Relaxed point defects in Si2CN4 (Aea2)

Each is one defect in a periodic cell, named by the atoms that it adds and removes. Nearby atoms may have rearranged, and its site needn't be the most stable one. Unless it was free, the lattice is the bulk crystal's, which may come from another functional.

One interstitial F atom (C12FN48Si24, charge -1), loosely relaxed in r2SCAN:
85
Lattice="10.9382 0 0 5.4691 -6.9623 -7.2755 5.4691 6.9623 -7.2755" pbc="T T T"
C 10.903 0.018 -14.316
C 16.431 -0.04 -14.307
N 19.296 -1.178 -11.902
C 13.673 -0.003 -11.893
C 19.153 0.015 -11.895
N 13.467 1.189 -11.894
N 13.887 -1.187 -11.836
N 19.031 1.217 -11.832
Si 7.647 -4.108 -9.72
Si 13.108 -4.126 -9.704
Si 10.371 -2.803 -9.705
Si 15.856 -2.821 -9.703
Si 11.431 2.84 -9.705
Si 16.91 2.83 -9.704
Si 14.17 4.145 -9.708
Si 8.707 4.2 -9.7
N 10.826 -1.189 -9.468
C 10.941 0.012 -9.483
N 16.205 -1.185 -9.393
C 16.394 0.005 -9.441
N 11.068 1.21 -9.443
N 16.583 1.197 -9.428
N 11.581 -3.801 -8.954
N 8.847 -3.087 -8.954
N 12.943 3.197 -8.958
N 7.467 3.255 -8.959
N 10.218 3.809 -8.956
N 15.68 3.786 -8.952
N 17.066 -3.792 -8.945
N 14.323 -3.158 -8.945
Si 11.435 -4.167 -7.277
Si 5.977 -4.129 -7.278
Si 8.708 -2.775 -7.267
Si 14.165 -2.82 -7.269
Si 13.116 2.809 -7.283
Si 7.643 2.869 -7.289
Si 10.408 4.097 -7.257
Si 15.824 4.154 -7.274
N 7.911 1.206 -7.175
C 8.165 0.036 -7.068
C 13.675 -0.009 -7.072
N 13.604 1.19 -7.147
N 5.626 -5.756 -6.974
N 11.073 -5.799 -7.004
N 13.758 -1.209 -6.954
N 10.862 5.72 -7
N 16.179 5.791 -7.048
N 8.388 -1.147 -6.936
N 7.483 -3.754 -6.527
N 12.955 -3.812 -6.53
N 10.222 -3.186 -6.532
N 15.687 -3.167 -6.527
N 11.603 3.074 -6.541
N 6.126 3.216 -6.53
N 14.316 3.792 -6.525
N 8.849 3.853 -6.543
F 9.841 1.726 -5.333
Si 7.644 -4.141 -4.859
Si 10.382 -2.851 -4.851
Si 4.908 -2.804 -4.855
Si 11.29 2.529 -4.872
Si 5.96 2.849 -4.857
Si 13.129 -4.143 -4.847
Si 8.741 4.119 -4.836
Si 14.114 4.121 -4.84
N 5.309 -1.184 -4.595
C 5.46 0.013 -4.635
N 5.622 1.207 -4.617
N 10.757 -1.249 -4.524
C 11.277 -0.161 -4.46
N 11.825 0.917 -4.344
N 6.124 -3.784 -4.111
N 11.597 -3.835 -4.114
N 8.864 -3.189 -4.101
N 3.387 -3.131 -4.104
N 7.463 3.211 -4.096
N 12.9 3.193 -4.102
N 4.724 3.785 -4.1
N 10.239 3.752 -4.07
N 8.338 -1.184 -2.197
N 2.913 -1.121 -2.196
C 8.177 0.011 -2.219
N 8.015 1.205 -2.175
C 2.791 0.08 -2.149
N 2.691 1.277 -2.028

One interstitial F atom (C12FN48Si24, charge +1), loosely relaxed in r2SCAN:
85
Lattice="10.9382 0 0 5.4691 -6.9623 -7.2755 5.4691 6.9623 -7.2755" pbc="T T T"
C 11.05 -0.041 -14.417
C 16.415 0.009 -14.333
N 13.811 -1.215 -11.902
C 13.688 -0.017 -11.905
N 13.544 1.18 -11.863
N 19.351 -1.183 -11.813
C 19.064 -0.011 -11.83
N 18.788 1.162 -11.808
Si 7.69 -4.176 -9.714
Si 13.178 -4.138 -9.702
Si 10.436 -2.827 -9.708
Si 15.89 -2.788 -9.726
Si 11.5 2.805 -9.708
Si 16.963 2.815 -9.732
Si 8.759 4.111 -9.72
Si 14.224 4.16 -9.719
C 16.421 0.014 -9.482
N 16.546 1.21 -9.462
N 10.748 -1.198 -9.404
N 16.294 -1.184 -9.435
C 10.96 -0.011 -9.447
N 11.17 1.176 -9.428
N 11.66 -3.786 -8.963
N 17.112 -3.767 -8.972
N 8.925 -3.235 -8.969
N 14.385 -3.146 -8.96
N 7.537 3.153 -8.964
N 13.011 3.198 -8.964
N 10.273 3.771 -8.969
N 15.746 3.778 -8.971
Si 11.501 -4.14 -7.287
Si 6.043 -3.996 -7.302
Si 8.766 -2.846 -7.303
Si 14.209 -2.77 -7.287
Si 7.717 2.775 -7.295
Si 13.176 2.854 -7.287
Si 15.912 4.028 -7.306
Si 10.43 4.148 -7.296
C 8.188 -0.048 -7.07
N 5.472 5.756 -7.129
N 11.133 -5.763 -7.019
N 5.457 -5.735 -6.972
N 8.283 -1.251 -7.048
N 13.83 -1.149 -7.019
C 13.73 0.052 -7.038
N 8.078 1.152 -7.035
N 13.638 1.256 -6.995
N 10.753 5.782 -7.037
N 7.551 -3.843 -6.545
N 13.012 -3.765 -6.532
N 10.274 -3.168 -6.545
N 15.752 -3.11 -6.541
N 6.197 3.144 -6.531
N 11.666 3.203 -6.539
N 8.922 3.756 -6.546
N 14.401 3.858 -6.538
F 15.118 -5.697 -6.271
Si 13.128 -4.145 -4.859
Si 10.412 -2.79 -4.872
Si 11.501 2.833 -4.868
Si 8.761 4.128 -4.873
Si 7.698 -4.163 -4.848
Si 4.958 -2.82 -4.839
Si 6.039 2.798 -4.841
Si 14.241 4.158 -4.837
N 10.741 -1.161 -4.61
C 5.485 -0.012 -4.583
C 10.929 0.028 -4.643
N 5.646 1.182 -4.579
N 11.111 1.218 -4.609
N 5.319 -1.205 -4.524
N 6.173 -3.815 -4.121
N 11.634 -3.734 -4.112
N 3.449 -3.23 -4.116
N 8.9 -3.164 -4.12
N 7.557 3.153 -4.11
N 13.028 3.155 -4.115
N 4.827 3.795 -4.117
N 10.283 3.809 -4.121
N 2.901 -1.218 -2.225
C 2.689 -0.035 -2.191
C 8.268 0.016 -2.176
N 8.445 -1.176 -2.136
N 2.434 1.143 -2.073
N 8.113 1.211 -2.138

One interstitial F atom (C12FN48Si24, atomic moments summing to 0.7 μB), loosely relaxed in r2SCAN:
85
Lattice="10.9382 0 0 5.4691 -6.9623 -7.2755 5.4691 6.9623 -7.2755" pbc="T T T"
C 10.869 0.011 -14.317
C 16.44 -0.023 -14.314
F 13.627 -0.029 -13.647
C 13.647 -0.016 -12.249
C 19.127 -0.013 -11.874
N 19.271 -1.209 -11.84
N 18.982 1.184 -11.847
N 13.891 -1.147 -11.66
N 13.421 1.123 -11.67
Si 7.656 -4.157 -9.694
Si 13.13 -4.138 -9.708
Si 10.393 -2.828 -9.697
Si 15.865 -2.816 -9.696
Si 11.456 2.799 -9.694
Si 16.93 2.81 -9.693
Si 8.725 4.14 -9.698
Si 14.189 4.12 -9.711
N 10.767 -1.205 -9.432
N 16.255 -1.202 -9.402
C 10.92 -0.01 -9.447
C 16.398 -0.007 -9.446
N 11.06 1.187 -9.396
N 16.552 1.189 -9.426
N 17.078 -3.796 -8.953
N 8.877 -3.183 -8.951
N 10.242 3.783 -8.953
N 15.705 3.784 -8.953
N 11.615 -3.801 -8.95
N 14.356 -3.195 -8.944
N 7.509 3.166 -8.949
N 12.966 3.177 -8.944
Si 11.464 -4.16 -7.273
Si 5.976 -4.148 -7.277
Si 8.717 -2.833 -7.272
Si 14.19 -2.823 -7.272
Si 7.663 2.817 -7.271
Si 13.129 2.804 -7.272
Si 10.406 4.134 -7.277
Si 15.857 4.146 -7.276
N 5.517 -5.752 -7.009
N 11.1 -5.787 -7.007
N 8.346 -1.205 -6.99
N 13.772 -1.21 -7.006
C 8.19 -0.008 -7.021
C 13.656 -0.011 -7.043
N 8.033 1.188 -6.992
N 13.539 1.188 -7.015
N 10.855 5.739 -7.001
N 5.267 5.775 -7.005
N 7.502 -3.82 -6.527
N 12.981 -3.807 -6.524
N 10.238 -3.193 -6.529
N 15.715 -3.152 -6.526
N 11.606 3.139 -6.526
N 6.144 3.182 -6.527
N 8.882 3.801 -6.528
N 14.343 3.782 -6.526
Si 7.644 -4.198 -4.85
Si 10.393 -2.842 -4.852
Si 5.991 2.825 -4.852
Si 8.737 4.177 -4.851
Si 13.134 -4.156 -4.845
Si 4.928 -2.817 -4.845
Si 11.454 2.799 -4.846
Si 14.183 4.132 -4.848
N 5.322 -1.199 -4.551
N 10.71 -1.207 -4.571
C 5.492 -0.005 -4.599
C 10.885 -0.014 -4.599
N 5.671 1.188 -4.585
N 11.05 1.181 -4.565
N 6.135 -3.816 -4.103
N 11.619 -3.793 -4.096
N 8.885 -3.253 -4.105
N 3.412 -3.179 -4.101
N 7.499 3.23 -4.105
N 12.972 3.153 -4.1
N 4.76 3.773 -4.099
N 10.247 3.797 -4.105
C 8.19 -0.009 -2.263
N 2.873 -1.203 -2.16
N 8.352 -1.204 -2.242
C 2.72 -0.008 -2.179
N 8.026 1.186 -2.239
N 2.566 1.186 -2.148
